Relaxed point defects in Bi7Ta3O18 (P1)

Each is one defect in a periodic cell, named by the atoms that it adds and removes. Nearby atoms may have rearranged, and its site needn't be the most stable one. Unless it was free, the lattice is the bulk crystal's, which may come from another functional.

O in place of one Bi atom (Bi27O73Ta12, charge -1), loosely relaxed in r2SCAN:
112
Lattice="-6.6452 -7.6147 0.0371 -6.6654 7.6114 0.032 1.1461 3.792 -16.2097" pbc="T T T"
Bi -5.498 -3.792 -16.163
Bi -5.508 3.82 -16.166
Bi -2.401 1.884 -15.951
Bi -2.39 5.693 -15.956
Bi -9.058 1.902 -15.92
Bi -9.013 5.705 -15.891
O -4.492 -1.609 -15.229
O -7.366 -0.002 -15.177
O -4.476 1.613 -15.203
O -4.518 5.971 -15.227
O -4.508 9.215 -15.216
O -1.332 3.812 -15.06
O -7.351 7.614 -15.107
O -7.954 3.831 -15.037
O -9.095 1.608 -13.639
O -2.425 1.612 -13.615
O -10.782 3.809 -13.612
O -4.093 3.818 -13.606
O -9.096 6.004 -13.606
O -2.46 6.026 -13.649
Ta -4.468 1.919 -13.151
Ta -4.474 -1.91 -13.146
Bi -7.578 0.007 -13.116
Ta -11.119 1.913 -13.133
Ta -4.451 5.704 -13.104
O -6.362 -2.257 -13.016
O -6.35 2.278 -13.012
Bi -1.338 3.783 -12.956
O -6.342 5.35 -13.002
Bi -7.567 7.614 -13.025
O -4.873 7.62 -12.959
O -6.356 9.878 -12.999
O -4.884 0.008 -12.944
Bi -7.987 3.845 -12.92
O -3.904 -2.154 -11.378
O -10.471 2.19 -11.35
O -3.9 2.193 -11.352
O -3.88 5.481 -11.314
O -8.025 5.179 -10.073
O -2.875 0.044 -9.933
O -9.661 0.004 -9.759
O -1.386 2.51 -9.798
O -8.003 2.249 -9.652
Bi -6.305 3.785 -9.672
Bi -6.129 -3.784 -9.62
O -8.003 -2.197 -9.608
Ta -3.065 -1.871 -9.569
Ta -3.117 1.909 -9.566
Bi -6.555 -0.089 -9.485
Ta -9.876 1.915 -9.513
Ta -3.188 5.719 -9.44
O -3.707 3.846 -9.08
O -10.171 3.861 -9.054
O -5.139 -1.62 -9.001
O -5.186 1.577 -8.976
O -11.826 1.905 -8.958
O -6.185 7.064 -8.984
O -5.388 5.858 -8.897
O -2.734 -1.585 -7.652
O -3.012 1.604 -7.555
O -6.503 7.453 -7.609
O -6.383 -3.788 -7.496
O -6.415 3.662 -7.538
O -9.754 -1.575 -7.436
O -6.907 0.064 -7.417
O -9.754 1.559 -7.445
Bi -11.929 1.802 -6.773
Bi -5.291 1.854 -6.728
Bi -8.692 3.796 -6.676
Bi -2.034 3.786 -6.709
Bi -2.038 -0.053 -6.315
Bi -5.44 -2.075 -6.213
Bi -5.353 5.559 -6.187
Bi -8.774 -0.017 -6.15
O -4.1 -3.808 -5.762
O -4.072 3.747 -5.723
O -7.717 -2.248 -5.363
O -11.024 -0.104 -5.383
O -4.055 -0.128 -5.446
O -7.789 2.284 -5.277
O -1.242 2.315 -5.266
O -7.867 5.395 -5.299
O -5.569 -2.282 -3.861
O -7.133 -0.001 -3.809
O -0.568 0.007 -3.82
O -5.607 5.33 -3.842
O -5.58 -5.425 -3.553
O -5.57 2.195 -3.558
Ta -7.531 1.879 -3.359
Ta -0.898 1.894 -3.39
Bi -4.043 -3.867 -3.329
Ta -7.553 -1.896 -3.317
Bi -4.056 3.743 -3.299
Ta -7.586 5.701 -3.302
O -9.419 -1.523 -3.2
Bi -11.106 0.027 -3.208
Bi -4.383 0.013 -3.246
O -9.463 1.504 -3.179
O -2.776 -1.553 -3.017
O -2.816 1.552 -3.045
O -7.828 3.8 -2.86
O -7.805 -3.79 -2.845
O -7.059 -1.545 -1.475
O -7.006 6.055 -1.469
O -7.2 -6.008 -1.362
O -7.26 1.576 -1.377
O -4.469 -3.758 -1.085
O -4.485 3.836 -1.049
O -4.564 0.013 -0.642
O -11.214 0.036 -0.543
Bi -6.624 -3.845 -0.401
Bi -6.649 3.78 -0.36

O in place of one Bi atom (Bi27O73Ta12, charge -3), loosely relaxed in r2SCAN:
112
Lattice="-6.6452 -7.6147 0.0371 -6.6654 7.6114 0.032 1.1461 3.792 -16.2097" pbc="T T T"
Bi 1.073 3.816 -16.202
Bi -5.604 3.811 -16.149
Bi -9.135 1.882 -15.917
Bi -2.466 1.899 -15.929
Bi -9.088 5.697 -15.853
Bi -2.482 5.7 -15.925
O -4.536 -1.607 -15.189
O -7.415 -0.012 -15.164
O -4.534 1.608 -15.177
O -4.593 5.97 -15.182
O -4.59 9.238 -15.188
O -7.397 7.566 -15.051
O -1.399 3.8 -15.043
O -8.025 3.852 -15.021
O -9.172 1.565 -13.623
O -2.475 1.6 -13.588
O -10.806 3.801 -13.559
O -4.138 3.814 -13.571
O -2.53 6.037 -13.632
O -9.159 5.985 -13.523
O -6.435 -2.278 -13.062
Ta -4.563 -1.921 -13.115
Bi -7.648 -0.001 -13.1
Ta -11.159 1.908 -13.078
Ta -4.537 1.918 -13.119
Ta -4.509 5.698 -13.066
O -6.411 2.263 -13.001
Bi -7.626 7.603 -12.964
O -6.401 9.878 -12.969
O -4.935 -0.003 -12.915
Bi -1.414 3.744 -12.932
Bi -8.081 3.861 -12.886
O -6.389 5.328 -12.946
O -4.93 7.612 -12.914
O -4.128 -2.182 -11.301
O -10.526 2.191 -11.3
O -3.966 2.174 -11.335
O -3.885 5.459 -11.288
O -8.179 5.073 -10.447
O -1.306 2.41 -10.213
O -2.884 -0.012 -10.007
O -7.808 -2.214 -9.891
O -9.414 0.012 -9.892
Bi -6.333 3.955 -9.814
Bi -6.166 -3.955 -9.724
O -7.955 2.274 -9.732
Ta -3.067 -1.911 -9.595
Ta -3.014 1.879 -9.583
Bi -6.353 0.011 -9.499
Ta -9.794 1.853 -9.465
Ta -2.974 5.712 -9.503
O -6.103 6.103 -9.449
O -3.369 3.818 -9.075
O -5 1.592 -8.881
O -11.797 1.776 -8.943
O -10.077 3.825 -8.947
O -5.025 -1.578 -8.821
O -4.88 6.19 -8.665
O -2.556 1.592 -7.693
O -6.478 3.853 -7.677
O -9.104 6.001 -7.712
O -6.508 -3.871 -7.634
O -9.36 -1.583 -7.541
O -6.879 0.122 -7.467
O -9.665 1.507 -7.484
O -6.664 7.636 -6.999
Bi -12.029 1.796 -6.758
Bi -2.058 3.756 -6.683
Bi -8.72 3.9 -6.711
Bi -5.507 1.955 -6.592
Bi -5.512 5.787 -6.492
Bi -5.512 -1.971 -6.41
Bi -1.996 0.006 -6.252
Bi -8.734 0.001 -6.162
O -4.046 -3.535 -5.709
O -4.063 3.652 -5.629
O -10.96 -0.068 -5.475
O -4.504 -0.02 -5.542
O -7.639 -2.243 -5.314
O -7.529 2.24 -5.344
O -1.05 2.251 -5.339
O -7.708 5.397 -5.334
O -7.072 0.004 -3.679
O -7.107 7.618 -3.727
O -5.545 -5.377 -3.562
O -5.559 -2.218 -3.637
O -5.575 5.382 -3.621
O -5.555 2.227 -3.467
Bi -4.051 -3.78 -3.359
O -9.413 1.521 -3.425
Ta -0.872 1.906 -3.403
Bi -4.057 3.8 -3.356
Ta -7.533 -1.889 -3.305
O -9.414 -1.501 -3.285
O -2.768 -1.516 -3.289
Bi -11.099 0.033 -3.304
Bi -4.447 0.017 -3.337
O -2.769 1.525 -3.281
Ta -7.519 1.904 -3.347
Ta -7.542 5.718 -3.325
O -7.804 -3.798 -2.859
O -7.843 3.81 -2.893
O -7.254 -6.009 -1.367
O -7.248 -1.585 -1.371
O -7.364 1.582 -1.359
O -7.25 6.038 -1.386
O -4.497 -3.745 -1.043
O -4.521 3.843 -0.938
O -11.292 0.024 -0.571
O -4.652 -0.003 -0.612
Bi -6.661 -3.825 -0.395
Bi -6.704 3.8 -0.313

O in place of one Bi atom (Bi27O73Ta12, charge -5), loosely relaxed in r2SCAN:
112
Lattice="-6.6452 -7.6147 0.0371 -6.6654 7.6114 0.032 1.1461 3.792 -16.2097" pbc="T T T"
Bi -5.33 3.82 -16.16
Bi -12.139 3.771 -16.033
Bi -8.92 5.709 -16.033
O -7.277 0.045 -15.363
O -4.341 5.937 -15.352
O -4.344 -1.7 -15.298
O -4.245 1.571 -15.306
O -1.151 3.834 -15.253
O -7.348 7.584 -15.31
O -4.327 9.21 -15.316
O -7.817 3.813 -15.226
O -2.247 6.002 -13.756
O -3.827 3.769 -13.681
O -8.92 5.997 -13.72
O -10.509 3.764 -13.62
O -8.934 1.563 -13.511
O -2.251 1.585 -13.495
Bi -7.449 -0.014 -13.29
Ta -10.929 1.862 -13.274
Ta -4.254 1.858 -13.293
O -6.165 2.243 -13.27
Ta -4.248 5.687 -13.3
O -6.202 9.85 -13.251
Ta -4.266 -1.948 -13.206
Bi -1.235 3.776 -13.164
Bi -7.423 7.63 -13.23
O -6.131 -2.344 -13.102
O -4.678 -0.041 -13.06
Bi -7.802 3.739 -13.132
O -6.128 5.258 -13.149
O -4.738 7.578 -13.109
O -3.661 5.523 -11.5
O -3.654 -2.146 -11.435
O -10.587 2.065 -11.364
O -3.957 2.108 -11.391
O -9.497 0.013 -9.801
O -2.922 0.007 -9.751
O -1.446 2.327 -9.804
Bi -6.356 -3.755 -9.696
O -8.039 -2.289 -9.71
O -8.08 2.32 -9.717
Bi -6.791 0.001 -9.6
Ta -9.922 1.909 -9.562
Ta -3.275 1.919 -9.564
Bi -6.312 3.894 -9.642
Ta -3.317 -1.883 -9.452
O -8.06 5.364 -9.506
Ta -3.283 5.731 -9.545
O -5.295 6.012 -9.394
Bi -6.826 7.524 -9.405
O -5.325 -1.611 -9.328
O -3.769 3.85 -9.276
O -10.398 3.783 -9.206
O -5.311 1.565 -9.062
O -11.943 1.543 -9.021
O -6.443 -3.91 -7.622
O -3.205 1.855 -7.574
O -6.397 3.855 -7.57
O -3.348 -1.773 -7.527
O -9.791 -1.594 -7.549
O -7.02 -0.046 -7.546
O -9.841 1.611 -7.506
O -6.686 7.549 -7.334
Bi -12.031 1.747 -6.766
Bi -5.228 1.841 -6.694
Bi -2.151 3.744 -6.592
Bi -8.755 3.86 -6.627
Bi -5.245 -1.926 -6.37
Bi -8.856 -0.077 -6.226
Bi -5.638 5.667 -6.077
O -4.089 -3.75 -5.751
O -4.214 3.758 -5.811
O -4.54 -0.025 -5.555
O -11.047 -0.043 -5.477
O -8.038 2.307 -5.196
O -7.899 5.302 -5.15
O -8.43 -2.208 -5.011
O -1.378 2.405 -5.025
O -5.751 -2.255 -3.972
O -2.141 -0.002 -3.819
O -5.656 5.41 -3.76
O -7.44 0.012 -3.694
O -5.584 2.201 -3.685
Bi -4.121 -3.901 -3.361
Bi -4.284 0.082 -3.365
Bi -4.056 3.826 -3.401
O -6.642 7.604 -3.423
O -5.675 -5.458 -3.258
Ta -1.061 1.699 -3.287
Ta -7.557 1.967 -3.333
Ta -7.731 5.92 -3.268
Ta -7.592 -1.948 -3.237
Bi -11.078 0.105 -3.154
O -9.48 1.793 -2.842
O -7.659 3.87 -2.775
O -7.72 -3.843 -2.671
O -2.971 -1.921 -2.565
O -3.026 1.9 -2.595
O -9.409 -1.648 -2.385
O -6.823 -1.607 -1.416
O -7.112 1.578 -1.367
O -7.282 6.051 -1.308
O -7.511 -6.118 -1.181
O -4.445 3.932 -1.195
O -4.335 -3.805 -1.092
O -11.237 -0.005 -0.777
O -4.425 0.011 -0.786
Bi -6.537 -3.818 -0.474
Bi -6.576 3.771 -0.482
Bi -10.072 -1.874 -0.168
Bi -3.352 -1.937 -0.247
Bi -3.27 1.881 -0.137

O in place of one Bi atom (Bi27O73Ta12, charge +4, atomic moments summing to 0.9 μB), loosely relaxed in r2SCAN:
112
Lattice="-6.6452 -7.6147 0.0371 -6.6654 7.6114 0.032 1.1461 3.792 -16.2097" pbc="T T T"
Bi -5.455 3.829 -16.104
Bi -2.383 1.907 -16.015
Bi -9.005 5.674 -16.006
Bi -2.305 5.656 -15.993
Bi -8.991 1.924 -15.895
O -4.492 -1.678 -15.294
O -4.487 1.639 -15.266
O -4.441 5.985 -15.266
O -7.387 0.038 -15.202
O -7.315 7.637 -15.244
O -4.469 9.213 -15.234
O -7.962 3.798 -15.089
O -1.29 3.801 -15.134
O -2.409 1.605 -13.727
O -9.066 6.014 -13.726
O -2.385 5.984 -13.724
O -9.065 1.615 -13.612
O -10.702 3.788 -13.556
O -4.047 3.801 -13.545
Ta -4.445 -1.915 -13.283
Ta -4.448 1.887 -13.21
Ta -4.41 5.727 -13.195
Bi -7.562 7.617 -13.176
O -6.297 -2.298 -13.053
Bi -7.554 -0.002 -13.123
O -4.895 -0.026 -13.073
Ta -11.086 1.9 -13.101
O -6.318 2.271 -13.057
O -6.291 5.339 -13.055
Bi -7.937 3.831 -12.971
Bi -1.316 3.798 -13.019
O -4.898 7.624 -13.035
O -6.315 9.892 -13.025
O -3.751 -2.068 -11.437
O -3.846 1.913 -11.388
O -3.76 5.714 -11.402
O -10.515 2.039 -11.245
O -1.327 2.311 -9.906
O -7.963 -2.261 -9.799
O -7.921 5.394 -9.845
Ta -3.21 -1.891 -9.665
Bi -6.398 -3.824 -9.616
O -2.705 0.002 -9.616
Ta -3.17 1.928 -9.584
O -7.98 2.235 -9.643
Bi -6.319 3.887 -9.594
Bi -6.685 7.502 -9.563
O -3.721 3.809 -9.501
Ta -3.206 5.682 -9.527
O -9.486 -0.005 -9.41
Bi -6.589 -0.04 -9.408
Ta -9.837 1.911 -9.426
O -5.044 -1.565 -8.966
O -10.102 3.866 -8.991
O -5.211 6.014 -9.008
O -5.053 1.452 -8.877
O -11.917 1.599 -8.825
O -6.758 -3.811 -7.521
O -2.983 2.194 -7.512
O -6.477 3.747 -7.485
O -2.913 5.513 -7.48
O -2.593 -1.566 -7.448
O -9.73 1.724 -7.353
O -7.229 7.181 -7.396
O -6.825 0.073 -7.31
O -1.91 -0.48 -6.974
Bi -5.12 1.78 -6.626
Bi -8.667 3.751 -6.584
Bi -11.935 1.931 -6.496
Bi -2.013 3.817 -6.521
Bi -5.468 -1.934 -6.17
Bi -8.724 0.1 -6.122
Bi -5.488 5.57 -6.126
O -4.173 -3.846 -5.764
O -4.462 -0.04 -5.504
O -11.093 0.008 -5.449
O -3.915 3.833 -5.435
O -7.678 -2.259 -5.339
O -7.969 2.122 -5.281
O -1.04 2.428 -5.278
O -7.594 5.184 -5.23
O -5.559 -2.065 -3.805
O -7.421 -0.012 -3.79
O -5.537 5.363 -3.771
O -5.661 2.299 -3.678
O -7.146 7.628 -3.711
O -5.525 -5.516 -3.564
Ta -0.884 1.907 -3.366
Bi -4.05 -3.862 -3.257
Bi -4.444 0.052 -3.338
Bi -4.164 3.789 -3.293
Ta -7.649 5.75 -3.33
O -9.486 -2.072 -3.182
Ta -7.53 -1.918 -3.237
O -2.811 -1.459 -3.189
Bi -11.198 0.086 -3.191
Ta -7.627 1.913 -3.238
O -2.903 1.98 -3.219
O -9.55 1.617 -3.005
O -7.947 3.818 -2.856
O -7.439 -3.814 -2.789
O -7.094 5.986 -1.457
O -7.365 -6.084 -1.388
O -7.195 -1.511 -1.408
O -7.201 1.541 -1.405
O -4.394 3.834 -1.24
O -4.48 -3.798 -1.102
O -11.236 0.046 -0.676
O -4.564 0.001 -0.68
Bi -6.641 -3.821 -0.377
Bi -6.628 3.847 -0.336
Bi -6.668 7.591 0.016

O in place of one Bi atom (Bi27O73Ta12, charge +2, atomic moments summing to 0.9 μB), loosely relaxed in r2SCAN:
112
Lattice="-6.6452 -7.6147 0.0371 -6.6654 7.6114 0.032 1.1461 3.792 -16.2097" pbc="T T T"
Bi -5.484 3.802 -16.115
Bi -2.395 1.906 -15.993
Bi -8.978 5.669 -15.955
Bi -2.357 5.686 -15.98
Bi -9.049 1.882 -15.876
O -4.492 -1.656 -15.268
O -7.361 0.007 -15.185
O -4.484 1.601 -15.234
O -4.506 5.949 -15.243
O -7.349 7.637 -15.197
O -4.532 9.244 -15.197
O -1.295 3.786 -15.117
O -7.936 3.828 -15.044
O -2.423 1.617 -13.691
O -9.081 6.009 -13.692
O -2.424 5.995 -13.739
O -9.107 1.585 -13.583
O -10.73 3.784 -13.539
O -4.089 3.794 -13.546
Ta -4.468 -1.915 -13.273
Ta -4.476 1.883 -13.202
Ta -4.45 5.718 -13.188
Bi -7.577 -0.019 -13.12
Ta -11.118 1.901 -13.074
Bi -7.589 7.632 -13.141
O -6.318 -2.299 -13.035
O -4.907 -0.032 -13.011
O -6.346 2.254 -13.028
Bi -1.347 3.792 -13.012
O -6.32 5.331 -12.961
O -4.932 7.62 -13.009
O -6.348 9.889 -12.964
Bi -7.96 3.826 -12.944
O -3.743 -2.09 -11.438
O -3.864 1.947 -11.385
O -3.729 5.683 -11.434
O -10.545 2.059 -11.223
O -7.949 -2.265 -9.873
O -1.329 2.322 -9.939
O -7.933 5.372 -9.832
Ta -3.209 -1.891 -9.662
Bi -6.38 -3.81 -9.618
O -2.718 0.006 -9.648
Ta -3.163 1.928 -9.586
O -8.003 2.259 -9.618
Bi -6.282 3.911 -9.605
Ta -3.179 5.694 -9.553
Bi -6.669 7.537 -9.556
O -9.494 0.002 -9.488
O -3.703 3.821 -9.476
Bi -6.585 -0.012 -9.406
Ta -9.851 1.914 -9.402
O -5.212 6.006 -9.087
O -5.062 -1.559 -9.016
O -10.152 3.868 -8.994
O -5.055 1.466 -8.88
O -11.932 1.566 -8.808
O -6.797 -3.805 -7.541
O -2.613 -1.573 -7.467
O -2.948 2.172 -7.548
O -6.425 3.734 -7.505
O -2.835 5.593 -7.546
O -9.741 1.701 -7.352
O -7.258 7.19 -7.411
O -6.837 0.081 -7.317
O -1.936 -0.468 -6.998
Bi -5.094 1.801 -6.611
Bi -8.615 3.739 -6.614
Bi -2.044 3.848 -6.56
Bi -11.929 1.924 -6.406
Bi -5.474 -1.944 -6.105
Bi -8.688 0.11 -6.07
Bi -5.465 5.567 -6.069
O -10.78 3.771 -5.768
O -3.965 3.858 -5.607
O -4.452 -0.066 -5.498
O -11.07 0.015 -5.426
O -7.756 -2.222 -5.35
O -7.868 2.146 -5.313
O -1.098 2.444 -5.325
O -7.604 5.157 -5.251
O -5.593 -2.232 -3.866
O -7.23 0.006 -3.846
O -5.523 5.397 -3.811
O -7.171 7.612 -3.776
O -5.56 -5.41 -3.718
O -5.606 2.252 -3.587
Ta -0.908 1.872 -3.441
Ta -7.611 5.739 -3.354
Bi -4.031 -3.88 -3.291
Ta -7.576 -1.882 -3.254
Bi -4.407 0.048 -3.308
Ta -7.538 1.901 -3.258
O -9.441 -1.519 -3.154
O -2.787 -1.527 -3.187
Bi -11.124 0.043 -3.17
O -2.817 1.577 -3.21
Bi -4.031 3.788 -3.215
O -9.497 1.573 -3.129
O -7.814 -3.789 -2.849
O -7.855 3.801 -2.849
O -7.156 -6.018 -1.454
O -7.038 6.005 -1.477
O -7.057 -1.555 -1.448
O -7.262 1.507 -1.387
O -4.5 -3.814 -1.118
O -4.455 3.875 -0.987
O -11.205 0.015 -0.589
O -4.569 0.009 -0.629
Bi -6.648 -3.848 -0.426
Bi -6.63 3.854 -0.355
Bi -6.663 7.611 -0.006

O in place of one Bi atom (Bi27O73Ta12, charge -2, atomic moments summing to 0.8 μB), loosely relaxed in r2SCAN:
112
Lattice="-6.6452 -7.6147 0.0371 -6.6654 7.6114 0.032 1.1461 3.792 -16.2097" pbc="T T T"
Bi -5.544 -3.773 -16.151
Bi -5.604 3.814 -16.149
Bi -9.125 1.896 -15.909
Bi -2.469 1.905 -15.92
Bi -2.473 5.691 -15.922
Bi -9.084 5.723 -15.847
O -4.546 -1.617 -15.191
O -7.413 -0.002 -15.158
O -4.548 1.616 -15.182
O -4.587 5.987 -15.189
O -4.583 9.24 -15.186
O -7.41 7.588 -15.062
O -8.019 3.845 -15.016
O -1.392 3.819 -15.049
O -9.166 1.581 -13.611
O -2.483 1.61 -13.603
O -10.807 3.807 -13.558
O -4.15 3.821 -13.588
O -2.525 6.036 -13.635
O -9.163 6.005 -13.534
O -6.424 -2.268 -13.052
Ta -4.55 -1.914 -13.107
Bi -7.648 0.003 -13.092
Ta -11.162 1.915 -13.079
Ta -4.535 1.928 -13.122
Ta -4.518 5.703 -13.077
O -6.409 2.277 -12.972
O -6.398 5.343 -12.963
Bi -7.629 7.622 -12.981
O -6.403 9.888 -12.969
O -4.927 0.005 -12.911
Bi -1.405 3.777 -12.938
Bi -8.074 3.859 -12.894
O -4.933 7.62 -12.917
O -4.082 -2.187 -11.299
O -10.543 2.188 -11.29
O -3.946 2.193 -11.344
O -3.897 5.465 -11.298
O -8.114 5.073 -10.333
O -1.314 2.397 -10.158
O -7.795 -2.256 -10.008
O -2.903 -0.015 -9.986
O -9.426 -0.007 -9.894
O -7.935 2.222 -9.792
Bi -6.341 3.75 -9.785
Bi -6.142 -4.003 -9.726
Ta -3.042 -1.926 -9.586
Ta -3.031 1.87 -9.583
Ta -2.92 5.67 -9.552
Bi -6.35 -0.035 -9.514
Ta -9.816 1.828 -9.462
O -6.021 6.163 -9.378
O -3.412 3.831 -9.077
O -5.07 1.643 -8.958
O -10.062 3.797 -8.951
O -11.791 1.729 -8.935
O -5.033 -1.613 -8.817
O -4.883 6.328 -8.689
O -2.491 -1.617 -7.714
O -2.646 1.59 -7.675
O -6.525 3.842 -7.687
O -6.522 -3.896 -7.641
O -9.272 -1.595 -7.607
O -6.854 0.117 -7.471
O -9.63 1.504 -7.497
O -6.691 7.614 -6.941
Bi -12.073 1.758 -6.723
Bi -2.067 3.763 -6.676
Bi -8.753 3.881 -6.72
Bi -5.518 1.938 -6.568
Bi -5.515 -1.986 -6.431
Bi -8.726 -0.02 -6.189
Bi -2.034 0.011 -6.236
Bi -5.583 5.736 -6.239
O -4.057 -3.534 -5.685
O -4.085 3.689 -5.625
O -10.976 -0.087 -5.459
O -4.558 -0.018 -5.532
O -7.503 2.228 -5.359
O -1.029 2.249 -5.357
O -7.7 5.401 -5.351
O -7.637 -2.247 -5.31
O -5.57 5.409 -3.807
O -7.065 0.006 -3.669
O -7.117 7.628 -3.744
O -5.543 -5.37 -3.565
O -5.56 -2.213 -3.587
O -5.542 2.217 -3.491
Bi -4.057 -3.776 -3.356
O -9.404 1.532 -3.448
Ta -0.872 1.911 -3.405
Ta -7.534 -1.886 -3.299
O -9.416 -1.494 -3.272
O -2.752 -1.507 -3.301
Bi -4.471 0.034 -3.335
Bi -11.072 0.055 -3.28
O -2.781 1.559 -3.316
Ta -7.51 1.908 -3.348
Bi -4.041 3.794 -3.347
Ta -7.552 5.74 -3.299
O -7.82 -3.796 -2.866
O -7.812 3.822 -2.907
O -7.257 -6.017 -1.382
O -7.27 -1.585 -1.36
O -7.351 1.589 -1.375
O -7.155 6.048 -1.421
O -4.49 -3.754 -1.015
O -4.535 3.863 -0.973
O -11.277 0.036 -0.567
O -4.655 0.008 -0.613
Bi -6.666 -3.813 -0.383
Bi -6.69 3.803 -0.309

Ta in place of one O atom (Bi28O71Ta13, charge +1), loosely relaxed in r2SCAN:
112
Lattice="-6.6452 -7.6147 0.0371 -6.6654 7.6114 0.032 1.1461 3.792 -16.2097" pbc="T T T"
Bi -1.55 1.757 -16.079
Bi -8.979 1.883 -15.934
Bi -5.728 4.137 -15.903
Bi -2.215 5.784 -15.913
Bi -9.17 5.737 -15.849
O -4.682 -1.745 -15.193
O -4.722 1.575 -15.226
O -4.517 9.267 -15.201
O -1.349 3.86 -15.066
O -4.739 6.017 -15.13
O -7.376 7.437 -15.082
O -7.543 0.055 -15.048
O -7.917 4.018 -14.983
O -2.438 1.601 -13.74
O -2.504 6.073 -13.681
O -9.115 1.711 -13.586
O -4.168 3.827 -13.639
O -9.235 6.051 -13.603
O -10.832 3.82 -13.524
Ta -4.5 1.895 -13.292
Ta -4.603 -1.912 -13.129
Ta -11.165 1.941 -13.082
Ta -4.501 5.736 -13.09
Bi -7.717 0.065 -12.984
Bi -1.455 3.751 -12.975
Bi -7.743 7.595 -13.024
O -6.408 9.878 -12.959
O -6.451 -2.261 -12.866
O -4.948 0.01 -12.93
O -6.375 2.305 -12.948
Bi -8.027 3.807 -12.862
O -4.864 7.634 -12.876
O -6.361 5.347 -12.78
O -3.789 2.121 -11.446
O -3.702 5.449 -11.382
O -3.882 -2.142 -11.35
O -10.48 2.143 -11.31
O -2.759 -0.007 -9.853
O -9.394 -0.009 -9.796
O -1.28 2.311 -9.83
O -7.942 5.295 -9.751
Bi -6.206 -3.829 -9.716
Ta -3.131 1.906 -9.652
O -7.929 2.274 -9.732
Bi -6.196 3.847 -9.682
O -7.904 -2.29 -9.624
Ta -3.124 -1.907 -9.576
Bi -6.638 -0.012 -9.566
Ta -9.796 1.894 -9.477
Ta -3.148 5.718 -9.508
Bi -6.548 7.6 -9.537
O -5.148 5.978 -9.163
O -5.136 1.573 -9.069
O -10.187 3.796 -9.088
O -3.543 3.799 -9.15
O -5.165 -1.621 -9.033
O -11.804 1.6 -9.019
O -6.309 -3.853 -7.616
O -3.037 -1.614 -7.57
O -3.012 1.659 -7.578
O -6.241 3.76 -7.576
O -9.691 -1.596 -7.455
O -6.845 0.083 -7.498
O -9.645 1.569 -7.476
O -6.847 7.535 -7.481
Bi -5.156 1.877 -6.793
Bi -1.945 3.822 -6.778
Bi -5.163 -1.941 -6.74
Bi -8.638 3.763 -6.673
Bi -11.92 1.985 -6.451
Bi -5.17 5.665 -6.376
Bi -2.006 -0.036 -6.284
Bi -8.699 0.037 -6.188
O -10.736 3.826 -5.939
O -3.943 3.785 -5.731
O -4.306 -0.085 -5.525
O -0.981 2.259 -5.536
O -10.878 -0.055 -5.375
O -8.059 5.375 -5.292
O -7.716 -2.325 -5.167
O -7.922 2.225 -5.192
O -5.592 5.273 -4.116
O -7.178 7.584 -4.077
O -5.466 -5.364 -3.969
O -7.222 -0.037 -3.618
Ta -0.799 1.877 -3.61
O -5.603 2.16 -3.487
Bi -4.359 0.118 -3.359
O -2.712 1.565 -3.378
Bi -4.094 3.802 -3.387
Ta -7.537 5.718 -3.414
Ta -7.67 -1.925 -3.289
Ta -7.575 1.886 -3.282
Bi -11.156 0.031 -3.18
Bi -3.938 -3.92 -3.132
O -5.595 -2.218 -2.95
O -9.516 -1.583 -3.02
O -9.521 1.551 -2.991
O -7.828 -3.899 -2.895
O -7.804 3.818 -2.871
O -2.601 -1.426 -2.776
O -6.733 -6.277 -1.805
O -6.497 6.039 -1.78
O -7.369 1.693 -1.272
O -7.387 -1.65 -1.198
O -4.386 3.886 -0.953
Ta -5.445 -2.133 -0.925
O -4.919 -0.303 -0.892
Bi -7.2 -4.487 -0.474
O -11.133 0.018 -0.511
Bi -6.566 3.837 -0.38
Bi -6.612 7.41 -0.096
